Relaxed structures: P63/mmc ScAl3C3(0001) on P63/mmc MoSe2(0001)

2 cells of ScAl3C3(0001) on 2 of MoSe2(0001), with [2-1-10] along [11-20]; the film is strained by −1.0% and −1.0% in the plane and +0.5% along its normal. The learned potential PET-MAD placed the film on the substrate, for up to three pairs of terminations. DFT then relaxed up to 6 Å on each side of the interface, with the rest of the substrate held and the rest of the film rigid, and the same atoms of each slab alone.

The interface (18 Al, 18 C, 8 Mo, 6 Sc and 16 Se atoms), relaxed in r2SCAN+rVV10:
66
Lattice="3.31 0 0 0 5.733 0 0 0 64" pbc="T T F"
Se 1.66 0.955 7.193
Se 0.005 3.822 7.193
Mo 0.003 1.91 8.847
Mo 1.658 4.777 8.847
Se 1.657 0.954 10.496
Se 0.002 3.821 10.496
Se 0 1.911 13.781
Se 1.655 4.777 13.781
Mo 1.655 0.956 15.441
Mo 0 3.822 15.441
Se 0 1.911 17.1
Se 1.655 4.777 17.1
Se 1.655 0.956 20.344
Se 0 3.822 20.344
Mo 0 1.911 22.003
Mo 1.655 4.777 22.003
Se 1.655 0.956 23.663
Se 0 3.822 23.663
Se 1.662 2.852 26.921
Se 0.007 5.719 26.865
Mo 1.661 4.824 28.547
Mo 0.007 1.833 28.553
Se 1.662 2.88 30.183
Se 0.007 5.686 30.25
Sc 0.007 1.979 32.367
C 1.662 0.998 33.489
C 0.007 3.702 33.647
Al 0.007 5.595 34.071
Al 1.663 2.929 34.276
Al 1.663 0.919 36.125
Al 0.008 3.792 36.172
C 0.009 5.702 36.197
C 1.663 2.83 36.273
Al 1.665 2.835 38.245
Al 0.01 5.701 38.245
C 1.665 0.925 38.965
C 0.01 3.792 38.965
Sc 0.009 1.88 40.424
Sc 1.664 4.746 40.424
C 1.665 2.836 41.882
C 0.01 5.703 41.882
Al 1.666 0.924 42.6
Al 0.011 3.791 42.6
C 1.665 0.923 44.618
Al 1.665 2.834 44.617
C 0.01 3.79 44.618
Al 0.01 5.7 44.617
Al 1.665 0.925 46.636
Al 0.01 3.792 46.636
C 1.665 2.835 47.353
C 0.01 5.701 47.353
Sc 0.011 1.88 48.813
Sc 1.665 4.747 48.813
C 1.665 0.924 50.272
C 0.01 3.79 50.272
Al 1.664 2.836 50.992
Al 0.009 5.702 50.992
Al 1.663 0.929 53.024
C 0.008 5.694 52.967
C 1.663 2.838 53.061
Al 0.009 3.781 53.056
Al 0.007 0.066 54.935
Al 1.662 2.731 55.187
C 1.662 0.823 55.588
C 0.008 3.893 55.799
Sc 1.661 4.895 56.851

The strained slab of P63/mmc ScAl3C3(0001) alone (18 Al, 18 C and 6 Sc atoms), relaxed in r2SCAN+rVV10:
42
Lattice="3.31 0 0 0 5.733 0 0 0 38.4" pbc="T T F"
Sc 0.011 2 6.963
C 1.665 0.998 7.968
C 0.011 3.689 8.219
Al 0.011 5.59 8.647
Al 1.665 2.911 8.872
Al 1.666 0.906 10.818
Al 0.011 3.778 10.782
C 0.011 5.692 10.761
C 1.666 2.814 10.855
Al 1.666 2.817 12.832
Al 0.011 5.683 12.832
C 1.667 0.907 13.551
C 0.012 3.774 13.551
Sc 0.011 1.862 15.01
Sc 1.666 4.728 15.01
C 1.667 2.818 16.468
C 0.012 5.685 16.468
Al 1.667 0.906 17.187
Al 0.012 3.773 17.187
C 1.666 0.905 19.204
Al 1.666 2.816 19.204
C 0.011 3.772 19.204
Al 0.011 5.682 19.204
Al 1.667 0.907 21.222
Al 0.012 3.774 21.222
C 1.666 2.817 21.94
C 0.011 5.684 21.94
Sc 0.012 1.863 23.399
Sc 1.667 4.729 23.399
C 1.666 0.906 24.859
C 0.011 3.772 24.859
Al 1.665 2.818 25.579
Al 0.011 5.684 25.579
Al 1.665 0.911 27.61
C 1.665 2.82 27.647
Al 0.01 3.763 27.642
C 0.01 5.676 27.553
Al 0.009 0.048 29.521
Al 1.664 2.713 29.773
C 1.663 0.805 30.174
C 0.009 3.875 30.385
Sc 1.662 4.877 31.437
